Relaxed structures from a DFT study of these cases:
- (cyclopentadienyl)tris(dimethylamido)hafnium adsorbed on a full inhibitor layer of diethyl sulfide (bound by Et2S → C2H5S* + C2H5*; 2.5 per nm²) on bare Ru(0001)
- the reaction HfCp(NMe2)3 → C11H22HfN3* + H* (by C-H scission; HfCp(NMe2)3 = (cyclopentadienyl)tris(dimethylamido)hafnium) at a full inhibitor layer of diethyl sulfide (bound by Et2S → C2H5S* + C2H5*; 2.5 per nm²) on bare Ru(0001)
- the reaction HfCp(NMe2)3 → Hf(C5H5)(NMe2)2* + NMe2* (HfCp(NMe2)3 = (cyclopentadienyl)tris(dimethylamido)hafnium) at a full inhibitor layer of diethyl sulfide (bound by Et2S → C2H5S* + C2H5*; 2.5 per nm²) on bare Ru(0001)
- the reaction [C2H5S]* + HfCp(NMe2)3 → NMe2* + [C2H5S]Hf(C5H5)(NMe2)2 (HfCp(NMe2)3 = (cyclopentadienyl)tris(dimethylamido)hafnium) at a full inhibitor layer of diethyl sulfide (bound by Et2S → C2H5S* + C2H5*; 2.5 per nm²) on bare Ru(0001)
- (cyclopentadienyl)tris(dimethylamido)hafnium adsorbed on a full inhibitor layer of diethyl sulfide (bound by Et2S → C2H5S* + C2H5*; 2.5 per nm²), less one molecule per cell, on bare Ru(0001)
- the reaction HfCp(NMe2)3 → C11H22HfN3* + H* (by C-H scission; HfCp(NMe2)3 = (cyclopentadienyl)tris(dimethylamido)hafnium) at a full inhibitor layer of diethyl sulfide (bound by Et2S → C2H5S* + C2H5*; 2.5 per nm²), less one molecule per cell, on bare Ru(0001)

They can include metastable forms and reference structures, such as a clean host or a free molecule. Learned potentials proposed many of the starting structures, and made any amorphous part.

A slab (C27H63HfN3Ru100S4), relaxed in r2SCAN+rVV10 with the first 50 atoms held:
198
Lattice="13.485 0 0 -6.7425 11.6784 0 0 0 30" pbc="T T F"
Ru 0 1.557 6
Ru 2.697 1.557 6
Ru 5.394 1.557 6
Ru 8.091 1.557 6
Ru 10.788 1.557 6
Ru -1.349 3.893 6
Ru 1.348 3.893 6
Ru 4.045 3.893 6
Ru 6.742 3.893 6
Ru 9.439 3.893 6
Ru -2.697 6.229 6
Ru 0 6.229 6
Ru 2.697 6.229 6
Ru 5.394 6.229 6
Ru 8.091 6.229 6
Ru -4.046 8.564 6
Ru -1.349 8.564 6
Ru 1.348 8.564 6
Ru 4.045 8.564 6
Ru 6.742 8.564 6
Ru -5.394 10.9 6
Ru -2.697 10.9 6
Ru 0 10.9 6
Ru 2.697 10.9 6
Ru 5.394 10.9 6
Ru 1.348 0.779 8.126
Ru 4.045 0.779 8.126
Ru 6.742 0.779 8.126
Ru 9.439 0.779 8.126
Ru 12.136 0.779 8.126
Ru 0 3.114 8.126
Ru 2.697 3.114 8.126
Ru 5.394 3.114 8.126
Ru 8.091 3.114 8.126
Ru 10.788 3.114 8.126
Ru -1.349 5.45 8.126
Ru 1.348 5.45 8.126
Ru 4.045 5.45 8.126
Ru 6.742 5.45 8.126
Ru 9.439 5.45 8.126
Ru -2.697 7.786 8.126
Ru 0 7.786 8.126
Ru 2.697 7.786 8.126
Ru 5.394 7.786 8.126
Ru 8.091 7.786 8.126
Ru -4.046 10.121 8.126
Ru -1.349 10.121 8.126
Ru 1.348 10.121 8.126
Ru 4.045 10.121 8.126
Ru 6.742 10.121 8.126
Ru 0 1.554 10.234
Ru 5.399 1.578 10.25
Ru 10.777 1.557 10.234
Ru 6.732 3.881 10.238
Ru -2.694 6.229 10.238
Ru 0.004 6.227 10.222
Ru 8.097 6.228 10.249
Ru -4.047 8.562 10.236
Ru -1.349 8.559 10.234
Ru 4.048 8.562 10.231
Ru -2.695 10.888 10.246
Ru -0.006 10.899 10.248
Ru 5.383 10.905 10.236
Ru 2.689 1.557 10.271
Ru 8.094 1.558 10.273
Ru -1.354 3.894 10.256
Ru 1.345 3.897 10.267
Ru 4.06 3.877 10.252
Ru 9.437 3.893 10.256
Ru 2.685 6.224 10.267
Ru 5.396 6.224 10.264
Ru 6.742 8.547 10.254
Ru 1.339 8.569 10.262
Ru -5.386 10.909 10.259
Ru 2.698 10.923 10.25
Ru 4.04 0.735 12.282
Ru 1.362 0.755 12.34
Ru 6.722 0.772 12.296
Ru 12.102 0.761 12.305
Ru -0.015 3.103 12.316
Ru 2.735 3.137 12.318
Ru 8.091 3.128 12.311
Ru 10.768 3.116 12.287
Ru -1.41 5.421 12.335
Ru 1.341 5.447 12.346
Ru 4.035 5.43 12.292
Ru 9.398 5.377 12.32
Ru 6.759 5.458 12.299
Ru -2.704 7.787 12.312
Ru -0.016 7.825 12.328
Ru 2.681 7.786 12.312
Ru 5.42 7.768 12.328
Ru 8.065 7.78 12.329
Ru -4.052 10.134 12.323
Ru 1.34 10.126 12.284
Ru 4.056 10.135 12.299
Ru 6.739 10.118 12.257
Ru -1.308 10.186 12.322
Ru 9.429 0.754 12.378
Ru 5.315 3.141 12.367
S -0.086 1.538 14.018
S -0.072 6.269 14.001
S -4.08 8.59 14.022
S 4.059 8.572 13.994
C 8.314 4.722 14.088
C -1.231 11.456 14.106
H 6.302 0.588 14.234
H 3.109 2.961 14.242
C 4.202 3.315 14.233
H 4.563 0.333 14.345
H 8.046 3.63 14.255
H 7.336 5.249 14.301
H 3.756 5.492 14.395
C 9.243 0.197 14.46
H 1.83 10.999 14.573
H 3.497 11.497 14.717
H 4.657 2.532 14.855
C 4.219 4.653 14.966
H 9.635 6.115 15.132
H -0.021 9.955 15.104
H 10.167 4.446 15.172
H 5.23 4.962 15.228
C 9.284 5.085 15.223
C -0.978 10.458 15.246
H 7.827 1.649 15.285
H -1.743 9.68 15.251
H 9.511 2.133 15.406
C 8.838 1.272 15.462
H -1.287 3.733 15.533
H 1.349 8.258 15.573
H 6.444 8.864 15.574
H -5.413 10.643 15.593
H 5.601 10.406 15.698
C -0.561 1.728 15.801
C -0.143 6.728 15.789
C 4.325 8.676 15.816
H 11.939 1.265 15.888
H 3.621 4.615 15.891
H -1 7.401 15.864
C -4.263 8.835 15.861
H -3.713 10.921 15.935
H 0.405 3.641 15.996
H 1.992 6.7 16.077
C 5.631 9.384 16.084
C -0.578 3.195 16.165
H 8.822 4.963 16.207
C 1.152 7.388 16.202
H 4.328 7.642 16.168
H 8.424 8.156 16.168
H 3.46 9.203 16.227
C -4.564 10.283 16.177
H -0.969 10.946 16.228
H 6.781 3.81 16.263
H -0.354 5.816 16.349
H -3.328 8.494 16.31
H 0.164 1.153 16.38
H 8.871 0.891 16.494
H 2.524 1.919 16.48
H 6.503 6.241 16.64
H 4.736 0.902 17.006
H -0.861 3.329 17.214
H 1.11 7.701 17.249
H 5.847 9.42 17.157
H -4.79 10.397 17.242
C 6.779 3.683 17.356
C 2.409 2.078 17.568
H 6.381 2.687 17.561
H 1.751 2.931 17.711
H 7.827 3.685 17.693
C 6.526 6.024 17.722
H 1.715 5.093 17.937
H 1.895 1.185 17.963
N 5.999 4.715 18.021
H 7.578 6.114 18.036
C 4.478 1.071 18.063
N 3.681 2.274 18.223
H 5.96 6.803 18.235
H 3.656 6.909 18.191
H 3.925 0.181 18.403
H 5.404 1.125 18.639
C 2.318 5.251 18.818
C 3.342 6.212 18.953
Hf 4.5 3.924 19.15
C 2.225 4.535 20.037
H 1.545 3.721 20.243
H 7.465 3.946 20.232
C 3.889 6.092 20.252
N 5.642 2.969 20.545
H 4.705 6.672 20.658
H 7.614 2.322 20.934
C 7.008 3.242 20.928
C 3.192 5.058 20.927
H 3.99 1.812 21.139
H 5.559 1.059 21.449
C 5.021 2.019 21.444
H 7.074 3.671 21.941
H 3.377 4.723 21.936
H 5 2.384 22.484

A slab (C27H63HfN3Ru100S4), relaxed in r2SCAN+rVV10 with the first 50 atoms held:
198
Lattice="13.485 0 0 -6.7425 11.6784 0 0 0 30" pbc="T T F"
Ru 0 1.557 6
Ru 2.697 1.557 6
Ru 5.394 1.557 6
Ru 8.091 1.557 6
Ru 10.788 1.557 6
Ru -1.349 3.893 6
Ru 1.348 3.893 6
Ru 4.045 3.893 6
Ru 6.742 3.893 6
Ru 9.439 3.893 6
Ru -2.697 6.229 6
Ru 0 6.229 6
Ru 2.697 6.229 6
Ru 5.394 6.229 6
Ru 8.091 6.229 6
Ru -4.046 8.564 6
Ru -1.349 8.564 6
Ru 1.348 8.564 6
Ru 4.045 8.564 6
Ru 6.742 8.564 6
Ru -5.394 10.9 6
Ru -2.697 10.9 6
Ru 0 10.9 6
Ru 2.697 10.9 6
Ru 5.394 10.9 6
Ru 1.348 0.779 8.126
Ru 4.045 0.779 8.126
Ru 6.742 0.779 8.126
Ru 9.439 0.779 8.126
Ru 12.136 0.779 8.126
Ru 0 3.114 8.126
Ru 2.697 3.114 8.126
Ru 5.394 3.114 8.126
Ru 8.091 3.114 8.126
Ru 10.788 3.114 8.126
Ru -1.349 5.45 8.126
Ru 1.348 5.45 8.126
Ru 4.045 5.45 8.126
Ru 6.742 5.45 8.126
Ru 9.439 5.45 8.126
Ru -2.697 7.786 8.126
Ru 0 7.786 8.126
Ru 2.697 7.786 8.126
Ru 5.394 7.786 8.126
Ru 8.091 7.786 8.126
Ru -4.046 10.121 8.126
Ru -1.349 10.121 8.126
Ru 1.348 10.121 8.126
Ru 4.045 10.121 8.126
Ru 6.742 10.121 8.126
Ru 0.002 1.553 10.234
Ru 5.395 1.567 10.25
Ru 10.784 1.557 10.24
Ru -1.359 3.896 10.246
Ru 4.047 3.904 10.228
Ru 6.733 3.884 10.249
Ru -2.697 6.228 10.242
Ru -0.001 6.23 10.221
Ru 2.693 6.227 10.249
Ru 8.1 6.226 10.247
Ru -4.046 8.563 10.239
Ru -1.35 8.56 10.242
Ru 4.048 8.562 10.234
Ru -2.694 10.893 10.246
Ru 2.701 10.921 10.25
Ru 5.386 10.91 10.246
Ru 2.692 1.556 10.269
Ru 8.099 1.554 10.267
Ru 1.344 3.899 10.261
Ru 9.441 3.893 10.258
Ru 5.39 6.229 10.256
Ru 1.337 8.568 10.267
Ru 6.74 8.55 10.257
Ru -5.385 10.907 10.253
Ru -0.005 10.899 10.252
Ru 4.041 0.742 12.297
Ru 1.373 0.763 12.336
Ru 6.725 0.775 12.287
Ru 12.103 0.763 12.329
Ru -0.012 3.104 12.306
Ru 2.717 3.147 12.306
Ru 5.372 3.137 12.309
Ru 8.104 3.121 12.301
Ru 10.776 3.121 12.288
Ru -1.408 5.416 12.335
Ru 4.037 5.38 12.325
Ru 9.395 5.374 12.339
Ru 1.339 5.45 12.336
Ru 6.77 5.462 12.293
Ru -2.705 7.788 12.319
Ru -0.017 7.83 12.34
Ru 2.69 7.774 12.312
Ru 5.415 7.757 12.336
Ru 8.068 7.783 12.326
Ru -4.054 10.134 12.321
Ru 1.349 10.125 12.294
Ru 4.058 10.123 12.298
Ru 6.742 10.117 12.262
Ru -1.308 10.192 12.334
Ru 9.426 0.749 12.367
S 0.007 1.563 14.009
C 4.073 4.06 14.044
S -0.077 6.248 13.994
S -4.097 8.594 14.026
S 4.036 8.571 14
C 8.241 4.696 14.073
C -1.313 11.527 14.073
H 6.233 0.641 14.218
H 4.966 3.341 14.195
H 3.186 3.359 14.231
H 7.984 3.59 14.208
H 4.482 0.458 14.253
H 7.232 5.19 14.258
C 9.172 0.128 14.416
H 1.77 10.91 14.498
H 3.425 11.442 14.69
H 7.715 1.542 15.233
H 4.972 5.657 15.21
H -1.813 9.723 15.202
H 10.048 4.498 15.255
C 4.116 4.982 15.271
C 9.098 5.032 15.3
H 3.212 5.596 15.291
H 9.326 6.099 15.337
H -0.137 10.226 15.33
C -1.162 10.595 15.282
C 8.723 1.174 15.428
H 9.384 2.045 15.399
H -5.627 10.612 15.462
H -1.37 3.507 15.646
H 5.417 10.511 15.709
C 0.101 1.949 15.814
C -0.278 6.49 15.812
H 0.809 8.345 15.817
C 4.059 8.846 15.822
C -4.37 8.907 15.843
H -3.952 11.024 15.777
H 0.983 2.588 15.908
H -1.278 6.915 15.922
H 6.2 8.946 15.939
H 3.164 9.433 16.042
H 5.857 2.529 16.119
H 8.336 8.206 16.148
C -4.759 10.351 16.07
H 11.462 1.957 16.182
H 4.185 4.412 16.206
H 8.584 4.752 16.229
H 1.788 6.935 16.209
C 5.336 9.549 16.221
H -1.383 11.114 16.224
H 0.286 1.006 16.332
H 3.521 1.949 16.266
C -1.17 2.631 16.268
H -0.261 5.495 16.262
C 0.808 7.393 16.35
H 3.963 7.858 16.276
H -3.44 8.637 16.347
H 8.739 0.776 16.454
H 6.923 6.363 17.073
H -4.997 10.519 17.126
C 5.939 2.362 17.206
H 6.229 1.31 17.348
H -1.085 2.95 17.311
H 5.364 9.718 17.302
C 3.636 1.824 17.357
H 0.663 7.575 17.418
H 3.855 0.759 17.528
H 6.755 2.987 17.576
H 2.009 4.429 17.584
H 5.26 6.683 17.557
H 2.676 2.041 17.826
N 4.688 2.663 17.883
C 6.263 6.507 17.944
H 3.187 6.748 18.22
H 8.357 5.008 18.492
H 6.6 7.426 18.452
C 2.333 4.725 18.572
N 6.295 5.361 18.828
C 2.97 5.94 18.902
Hf 4.728 4.119 19.311
C 7.648 5.167 19.32
H 1.799 2.965 19.837
C 2.227 3.954 19.754
H 8.004 6.05 19.874
H 5.604 1.158 20.002
H 7.702 4.302 19.98
C 3.26 5.924 20.289
N 5.568 3.074 20.838
C 2.795 4.697 20.816
H 3.75 6.713 20.841
C 5.831 1.657 20.945
H 6.886 1.463 21.191
H 5.226 1.186 21.736
H 2.871 4.376 21.844
H 5.678 4.838 21.983
C 5.865 3.763 22.076
H 6.922 3.644 22.36
H 5.259 3.389 22.916

A slab (C16H40Ru100S4), relaxed in r2SCAN+rVV10 with the first 50 atoms held:
160
Lattice="13.485 0 0 -6.7425 11.6784 0 0 0 25" pbc="T T F"
Ru 0 1.557 6
Ru 2.697 1.557 6
Ru 5.394 1.557 6
Ru 8.091 1.557 6
Ru 10.788 1.557 6
Ru -1.349 3.893 6
Ru 1.348 3.893 6
Ru 4.045 3.893 6
Ru 6.742 3.893 6
Ru 9.439 3.893 6
Ru -2.697 6.229 6
Ru 0 6.229 6
Ru 2.697 6.229 6
Ru 5.394 6.229 6
Ru 8.091 6.229 6
Ru -4.046 8.564 6
Ru -1.349 8.564 6
Ru 1.348 8.564 6
Ru 4.045 8.564 6
Ru 6.742 8.564 6
Ru -5.394 10.9 6
Ru -2.697 10.9 6
Ru 0 10.9 6
Ru 2.697 10.9 6
Ru 5.394 10.9 6
Ru 1.348 0.779 8.126
Ru 4.045 0.779 8.126
Ru 6.742 0.779 8.126
Ru 9.439 0.779 8.126
Ru 12.136 0.779 8.126
Ru 0 3.114 8.126
Ru 2.697 3.114 8.126
Ru 5.394 3.114 8.126
Ru 8.091 3.114 8.126
Ru 10.788 3.114 8.126
Ru -1.349 5.45 8.126
Ru 1.348 5.45 8.126
Ru 4.045 5.45 8.126
Ru 6.742 5.45 8.126
Ru 9.439 5.45 8.126
Ru -2.697 7.786 8.126
Ru 0 7.786 8.126
Ru 2.697 7.786 8.126
Ru 5.394 7.786 8.126
Ru 8.091 7.786 8.126
Ru -4.046 10.121 8.126
Ru -1.349 10.121 8.126
Ru 1.348 10.121 8.126
Ru 4.045 10.121 8.126
Ru 6.742 10.121 8.126
Ru 0.001 1.552 10.233
Ru 5.395 1.568 10.248
Ru 10.783 1.556 10.241
Ru -1.358 3.897 10.246
Ru 4.048 3.904 10.228
Ru 6.733 3.884 10.248
Ru -2.697 6.228 10.242
Ru -0.001 6.23 10.222
Ru 8.1 6.227 10.247
Ru -4.046 8.563 10.239
Ru -1.349 8.56 10.241
Ru 4.048 8.562 10.235
Ru -2.694 10.891 10.244
Ru 5.385 10.909 10.246
Ru 2.691 1.556 10.267
Ru 8.1 1.555 10.269
Ru 1.344 3.899 10.261
Ru 9.442 3.893 10.259
Ru 2.694 6.226 10.251
Ru 5.389 6.229 10.257
Ru 6.74 8.548 10.257
Ru 1.337 8.568 10.268
Ru -5.385 10.908 10.252
Ru -0.004 10.898 10.251
Ru 2.703 10.921 10.252
Ru 4.04 0.742 12.293
Ru 1.369 0.761 12.335
Ru 6.723 0.773 12.285
Ru 12.101 0.761 12.33
Ru -0.012 3.106 12.305
Ru 2.718 3.145 12.306
Ru 5.373 3.136 12.307
Ru 8.105 3.121 12.301
Ru 10.775 3.122 12.289
Ru -1.407 5.417 12.336
Ru 1.34 5.45 12.336
Ru 4.038 5.375 12.331
Ru 9.395 5.373 12.339
Ru 6.771 5.462 12.293
Ru -2.704 7.789 12.319
Ru -0.017 7.831 12.341
Ru 2.691 7.773 12.313
Ru 5.413 7.759 12.338
Ru 8.07 7.784 12.326
Ru -4.054 10.136 12.319
Ru 1.348 10.125 12.295
Ru 4.058 10.122 12.302
Ru 6.741 10.116 12.261
Ru -1.308 10.193 12.334
Ru 9.421 0.751 12.374
S -0.001 1.561 14.005
C 4.061 4.042 14.049
S -0.073 6.25 13.994
S -4.092 8.602 14.026
S 4.039 8.567 14.005
C 8.242 4.718 14.075
C -1.314 11.518 14.067
H 4.477 0.449 14.236
H 6.227 0.642 14.196
H 3.176 3.325 14.212
H 4.958 3.329 14.201
H 7.995 3.614 14.219
H 7.225 5.208 14.241
C 9.134 0.143 14.424
H 1.753 10.91 14.498
H 3.392 11.475 14.707
H 7.638 1.522 15.253
H 10.011 4.521 15.312
C 4.064 4.929 15.302
C 9.078 5.086 15.309
H 3.176 5.563 15.295
H 4.939 5.583 15.305
H 9.343 6.144 15.297
H -1.821 9.767 15.27
C -1.154 10.629 15.308
C 8.656 1.174 15.441
H 9.295 2.06 15.419
H -0.135 10.245 15.353
H -5.585 10.645 15.458
H -1.44 3.465 15.618
H 5.394 10.561 15.646
C 0.032 1.91 15.818
C -0.285 6.493 15.81
H 0.846 8.321 15.812
C 4.107 8.844 15.827
C -4.363 8.916 15.844
H -3.911 11.028 15.816
H -1.282 6.932 15.906
H 6.243 9.032 15.867
H 0.908 2.545 15.963
H 11.381 1.904 16.101
H 8.335 8.222 16.143
H 3.198 9.399 16.072
C -4.734 10.363 16.081
C -1.259 2.58 16.234
H 4.065 4.335 16.225
H 8.536 4.871 16.239
C 5.366 9.604 16.174
H -1.349 11.188 16.233
H 0.193 0.955 16.322
H -0.288 5.497 16.257
H 1.779 6.902 16.282
H 4.066 7.858 16.295
H -3.437 8.631 16.347
C 0.804 7.382 16.367
H 8.683 0.769 16.464
H -4.993 10.52 17.133
H -1.216 2.882 17.284
H 5.425 9.791 17.25
H 0.616 7.601 17.422

A slab (C16H40Ru100S4), relaxed in r2SCAN+rVV10 with the first 50 atoms held:
160
Lattice="13.485 0 0 -6.7425 11.6784 0 0 0 25" pbc="T T F"
Ru 0 1.557 6
Ru 2.697 1.557 6
Ru 5.394 1.557 6
Ru 8.091 1.557 6
Ru 10.788 1.557 6
Ru -1.349 3.893 6
Ru 1.348 3.893 6
Ru 4.045 3.893 6
Ru 6.742 3.893 6
Ru 9.439 3.893 6
Ru -2.697 6.229 6
Ru 0 6.229 6
Ru 2.697 6.229 6
Ru 5.394 6.229 6
Ru 8.091 6.229 6
Ru -4.046 8.564 6
Ru -1.349 8.564 6
Ru 1.348 8.564 6
Ru 4.045 8.564 6
Ru 6.742 8.564 6
Ru -5.394 10.9 6
Ru -2.697 10.9 6
Ru 0 10.9 6
Ru 2.697 10.9 6
Ru 5.394 10.9 6
Ru 1.348 0.779 8.126
Ru 4.045 0.779 8.126
Ru 6.742 0.779 8.126
Ru 9.439 0.779 8.126
Ru 12.136 0.779 8.126
Ru 0 3.114 8.126
Ru 2.697 3.114 8.126
Ru 5.394 3.114 8.126
Ru 8.091 3.114 8.126
Ru 10.788 3.114 8.126
Ru -1.349 5.45 8.126
Ru 1.348 5.45 8.126
Ru 4.045 5.45 8.126
Ru 6.742 5.45 8.126
Ru 9.439 5.45 8.126
Ru -2.697 7.786 8.126
Ru 0 7.786 8.126
Ru 2.697 7.786 8.126
Ru 5.394 7.786 8.126
Ru 8.091 7.786 8.126
Ru -4.046 10.121 8.126
Ru -1.349 10.121 8.126
Ru 1.348 10.121 8.126
Ru 4.045 10.121 8.126
Ru 6.742 10.121 8.126
Ru 10.779 1.547 10.248
Ru 0.005 1.553 10.237
Ru 2.698 1.567 10.236
Ru 5.411 1.557 10.242
Ru 1.345 3.893 10.245
Ru -0.001 6.223 10.226
Ru 2.697 6.218 10.25
Ru 5.395 6.225 10.22
Ru -4.04 8.562 10.239
Ru -1.346 8.56 10.24
Ru 4.055 8.562 10.232
Ru -5.379 10.904 10.245
Ru -0.008 10.898 10.248
Ru 8.096 1.556 10.274
Ru -1.35 3.894 10.281
Ru 4.043 3.897 10.253
Ru 6.742 3.903 10.26
Ru 9.441 3.881 10.253
Ru -2.688 6.219 10.267
Ru 8.082 6.232 10.258
Ru 6.75 8.546 10.254
Ru 1.346 8.557 10.255
Ru -2.692 10.89 10.259
Ru 2.703 10.908 10.264
Ru 5.382 10.9 10.255
Ru 6.747 0.739 12.317
Ru 1.369 0.758 12.31
Ru 4.015 0.792 12.269
Ru 12.137 0.759 12.309
Ru 0.022 3.106 12.321
Ru 2.786 3.115 12.328
Ru 5.364 3.12 12.301
Ru 8.063 3.128 12.3
Ru 10.788 3.114 12.306
Ru 1.408 5.423 12.333
Ru 4.058 5.433 12.283
Ru 6.798 5.428 12.344
Ru 9.44 5.426 12.295
Ru 5.434 7.746 12.32
Ru -2.687 7.801 12.316
Ru 0.012 7.799 12.324
Ru 2.715 7.772 12.307
Ru 8.075 7.785 12.342
Ru -4.033 10.149 12.332
Ru 1.34 10.119 12.287
Ru 4.063 10.134 12.327
Ru 6.756 10.118 12.257
Ru -1.287 10.169 12.346
Ru 9.467 0.813 12.368
Ru -1.369 5.435 12.358
S 0.03 1.445 14.034
S 0.037 6.216 13.994
S 4.093 8.51 14.011
S -4.005 8.597 14.021
C 3.951 2.518 14.088
C 7.873 4.742 14.081
H 6.443 0.474 14.241
H 5.056 2.798 14.212
H 8.003 3.615 14.213
C -0.629 11.051 14.214
H 3.965 1.412 14.3
H 8.923 5.132 14.27
H 10.946 2.878 14.393
C 9.659 1.032 14.511
H 1.405 10.194 14.464
H 10.268 0.17 14.797
H -1.567 11.114 14.781
H 8.661 0.881 14.931
C 0.424 10.266 14.985
C 10.261 2.314 15.077
H 3.361 4.275 15.214
H 6.029 4.753 15.237
H 0.093 9.239 15.155
H 7.224 10.448 15.193
H 2.184 2.977 15.274
C 3.254 3.189 15.28
C 7.036 5.172 15.296
H 6.936 6.26 15.318
H 9.502 3.03 15.393
H 5.539 10.872 15.499
H -2.836 6.588 15.71
C 0.18 0.823 15.777
C 0.077 6.1 15.838
C 4.276 8.163 15.817
C -3.566 8.61 15.817
C 6.563 11.034 15.841
H 10.905 2.119 15.944
H 0.161 3.948 15.863
H 4.22 7.075 15.898
H -2.608 9.134 15.855
H 0.672 10.731 15.949
H -1.469 4.603 15.975
H 1.214 1.013 16.071
H 1.12 6.27 16.113
H 5.288 8.483 16.075
H 3.674 2.851 16.237
H 7.492 4.839 16.239
H -0.53 6.93 16.206
C -0.436 4.752 16.296
H 2.216 8.547 16.325
H -4.324 9.21 16.324
H -0.486 1.442 16.383
H 9.024 6.728 16.383
C -3.478 7.196 16.352
H 3.27 9.951 16.495
C 3.213 8.869 16.63
H 6.658 10.664 16.867
H -0.392 4.679 17.387
H -3.064 7.194 17.366
H 3.338 8.647 17.693

A slab (C27H63HfN3Ru100S4), relaxed in r2SCAN+rVV10 with the first 50 atoms held:
198
Lattice="13.485 0 0 -6.7425 11.6784 0 0 0 30" pbc="T T F"
Ru 0 1.557 6
Ru 2.697 1.557 6
Ru 5.394 1.557 6
Ru 8.091 1.557 6
Ru 10.788 1.557 6
Ru -1.349 3.893 6
Ru 1.348 3.893 6
Ru 4.045 3.893 6
Ru 6.742 3.893 6
Ru 9.439 3.893 6
Ru -2.697 6.229 6
Ru 0 6.229 6
Ru 2.697 6.229 6
Ru 5.394 6.229 6
Ru 8.091 6.229 6
Ru -4.046 8.564 6
Ru -1.349 8.564 6
Ru 1.348 8.564 6
Ru 4.045 8.564 6
Ru 6.742 8.564 6
Ru -5.394 10.9 6
Ru -2.697 10.9 6
Ru 0 10.9 6
Ru 2.697 10.9 6
Ru 5.394 10.9 6
Ru 1.348 0.779 8.126
Ru 4.045 0.779 8.126
Ru 6.742 0.779 8.126
Ru 9.439 0.779 8.126
Ru 12.136 0.779 8.126
Ru 0 3.114 8.126
Ru 2.697 3.114 8.126
Ru 5.394 3.114 8.126
Ru 8.091 3.114 8.126
Ru 10.788 3.114 8.126
Ru -1.349 5.45 8.126
Ru 1.348 5.45 8.126
Ru 4.045 5.45 8.126
Ru 6.742 5.45 8.126
Ru 9.439 5.45 8.126
Ru -2.697 7.786 8.126
Ru 0 7.786 8.126
Ru 2.697 7.786 8.126
Ru 5.394 7.786 8.126
Ru 8.091 7.786 8.126
Ru -4.046 10.121 8.126
Ru -1.349 10.121 8.126
Ru 1.348 10.121 8.126
Ru 4.045 10.121 8.126
Ru 6.742 10.121 8.126
Ru 5.401 1.548 10.241
Ru 0.003 1.553 10.234
Ru 10.793 1.567 10.246
Ru 1.354 3.895 10.237
Ru 4.037 3.887 10.247
Ru 6.746 3.899 10.243
Ru -2.695 6.225 10.246
Ru 0.005 6.224 10.238
Ru 5.405 6.217 10.236
Ru 8.084 6.228 10.244
Ru 6.748 8.549 10.248
Ru -4.044 8.566 10.235
Ru 4.051 8.565 10.23
Ru -5.381 10.902 10.25
Ru -0.011 10.888 10.242
Ru 2.701 10.91 10.231
Ru 5.384 10.911 10.242
Ru 2.69 1.565 10.252
Ru 8.102 1.573 10.266
Ru -1.366 3.882 10.259
Ru 9.436 3.877 10.261
Ru 2.701 6.219 10.268
Ru -1.337 8.564 10.256
Ru 1.343 8.559 10.279
Ru -2.691 10.883 10.26
Ru 1.362 0.753 12.327
Ru 4.035 0.783 12.277
Ru 6.745 0.779 12.26
Ru 12.131 0.759 12.326
Ru 0.01 3.095 12.308
Ru 2.79 3.089 12.349
Ru 5.407 3.092 12.284
Ru 8.048 3.117 12.305
Ru -1.367 5.433 12.303
Ru 1.391 5.409 12.332
Ru 4.046 5.433 12.298
Ru 6.714 5.448 12.333
Ru 9.444 5.429 12.284
Ru -2.698 7.795 12.302
Ru 0.007 7.787 12.342
Ru 2.704 7.778 12.313
Ru 5.415 7.779 12.299
Ru 8.07 7.77 12.316
Ru -4.047 10.13 12.325
Ru 4.068 10.12 12.285
Ru 6.741 10.122 12.257
Ru 1.348 10.157 12.298
Ru 9.405 0.702 12.358
Ru -1.317 10.139 12.367
Ru 10.767 3.149 12.451
H 9.395 2.286 13.268
S 0.024 1.536 14.021
C 4 2.375 14.049
S 0.005 6.139 13.995
S -4.054 8.548 14.026
S 4.147 8.618 14.034
H 4.207 1.259 14.177
H 5.051 2.808 14.198
H 9.082 5.345 14.209
H 1.531 10.529 14.24
C 2.097 11.52 14.246
H 4.262 5.132 14.367
C 6.488 5.418 14.469
C -1.276 10.458 14.513
H 7.202 1.234 14.718
C 10.906 3.261 14.702
H -2.332 10.627 14.743
H 3.046 11.218 14.697
H -0.785 11.409 14.723
H -1.593 3.729 14.801
H 7.044 4.533 14.794
H 7.049 6.296 14.798
H 10.964 2.201 14.956
H -2.837 5.827 14.977
C 5.088 5.44 15.06
C 8.091 0.783 15.179
C 9.72 5.271 15.156
H 0.36 9.215 15.247
C 3.233 2.714 15.331
H 2.803 3.717 15.311
H -1.198 8.428 15.282
H 8.729 1.637 15.424
H 2.421 2.001 15.42
H 4.806 6.437 15.398
C -0.703 9.39 15.432
N 9.922 3.911 15.505
C 4.694 9.09 15.749
H 4.941 10.148 15.661
H 0.05 4.664 15.845
C 0.072 5.756 15.797
H 2.202 6.048 15.837
C 0.07 1.548 15.878
H 4.975 4.75 15.904
H 9.107 5.803 15.892
H 5.608 8.522 15.919
C -3.908 8.616 15.878
H 1.637 0.057 15.989
H 7.774 0.291 16.109
H -3.424 9.569 16.097
H 6.743 11.101 16.083
H -0.951 1.72 16.214
H 0.669 2.416 16.157
H 3.868 2.623 16.222
H -0.849 6.141 16.24
H -3.226 7.812 16.151
H 7.561 9.274 16.193
H 10.533 0.587 16.321
H 6.809 3.018 16.272
H 7.765 7.532 16.334
C 0.639 0.248 16.393
C 1.319 6.348 16.407
H 1.267 7.435 16.394
C 8.231 8.495 16.548
H -0.817 9.672 16.492
H 2.708 9.315 16.569
C 3.653 8.823 16.809
H 3.468 7.755 16.915
H 7.172 5.509 17.173
C 7.164 3.288 17.255
C 10.627 0.5 17.404
H 1.444 6.017 17.442
H 0.694 0.255 17.486
Hf 9.662 3.514 17.536
H 8.333 8.6 17.633
H 4.816 11.633 17.614
C 7.37 4.606 17.732
H 3.999 9.204 17.774
H 3.055 11.55 17.764
N 10.639 1.796 18.04
H 7.476 1.312 18.238
C 7.511 2.39 18.293
H 9.582 6.589 18.282
H -2.185 7.007 18.268
N -2.6 4.94 18.369
H -0.533 5.357 18.443
H -0.945 3.639 18.498
C -2.929 6.31 18.688
C -1.258 4.63 18.832
C 7.852 4.518 19.058
C 7.932 3.151 19.405
C 10.926 1.647 19.458
H 11.943 1.258 19.613
H 8.114 5.346 19.698
H -2.953 6.492 19.776
H 10.226 0.948 19.942
H -1.184 4.663 19.931
H 10.861 2.604 19.983
H 8.282 2.757 20.348
